Relaxed crystal structures

Pd6AuBi (Fm-3m), relaxed in r2SCAN:
{"group": "Fm-3m", "cell": {"a": 8.048}, "sites": [["Pd", "24d", 0, 0.25, 0.25], ["Au", "4a", 0, 0, 0], ["Bi", "4b", 0.5, 0.5, 0.5]]}

K6Au3Bi (Fm-3m), relaxed in r2SCAN:
{"group": "Fm-3m", "cell": {"a": 12.866}, "sites": [["K", "24e", 0.2527, 0, 0], ["Bi", "4a", 0, 0, 0], ["Au", "4b", 0.5, 0.5, 0.5], ["Au", "8c", 0.25, 0.25, 0.25]]}

Cs2NaAu6Bi (Fm-3m), relaxed in r2SCAN:
{"group": "Fm-3m", "cell": {"a": 11.002}, "sites": [["Au", "24e", 0.2524, 0, 0], ["Bi", "4a", 0, 0, 0], ["Na", "4b", 0.5, 0.5, 0.5], ["Cs", "8c", 0.25, 0.25, 0.25]]}
